Relaxed point defects in CuTeK (P4/nmm)

Each is one defect in a periodic cell, named by the atoms that it adds and removes. Nearby atoms may have rearranged, and its site needn't be the most stable one. Unless it was free, the lattice is the bulk crystal's, which may come from another functional.

One Cu vacancy (Cu19K20Te20), relaxed in r2SCAN+rVV10:
59
Lattice="4.5547 9.1094 -7.655 9.1094 18.2188 0 4.5547 -13.6641 15.31" pbc="T T T"
Te 5.502 10.249 -6.287
Te 10.26 19.357 -6.19
K 12.541 21.616 -5.034
K 5.681 5.755 -2.578
K 5.712 10.264 -2.621
K 10.261 14.741 -2.578
K 10.392 19.347 -2.291
Te 7.971 7.983 -1.465
Te 7.97 12.513 -1.465
Te 3.417 3.608 -1.368
Te 12.524 16.888 -1.368
Cu 5.764 3.5 0.002
Cu 7.824 5.687 -0.001
Cu 3.387 5.9 0.012
Cu 5.725 7.936 0.016
Cu 7.971 10.248 0
Cu 10.216 12.56 0.016
Cu 12.554 14.597 0.012
Cu 8.117 14.809 -0.001
Cu 10.177 16.996 0.002
Te 5.885 1.138 1.368
Te 5.651 5.716 1.511
Te 10.236 10.248 1.465
Te 10.29 14.78 1.511
K 3.427 -0.994 2.291
K 3.405 3.272 2.291
K 7.995 3.394 2.565
K 7.955 7.99 2.621
K 12.512 12.483 2.594
K 5.674 1.123 5.034
K 10.226 5.669 5.09
K 14.76 14.816 5.061
K 10.104 10.259 5.364
Te 7.948 -1.181 6.144
Te 12.549 8.013 6.144
Te 7.961 3.292 6.22
Te 12.541 12.543 6.167
Cu 7.765 -3.445 7.643
Cu 5.728 -1.107 7.639
Cu 14.768 7.939 7.639
Cu 12.732 10.277 7.643
Cu 14.803 12.525 7.627
Cu 10.164 -1.068 7.653
Cu 7.977 0.992 7.656
Cu 10.248 3.416 7.683
Cu 12.519 5.84 7.656
Cu 10.332 7.9 7.653
Te 5.569 -3.406 9.09
Te 10.231 1.155 9.143
Te 10.266 5.677 9.143
Te 14.927 10.238 9.09
K 7.946 -5.671 10.22
K 7.909 -1.151 10.233
K 12.539 3.459 10.249
K 12.587 7.983 10.233
K 5.716 -7.946 12.745
K 10.291 1.126 12.716
Te 12.51 3.398 13.822
Te 7.981 -5.569 13.875
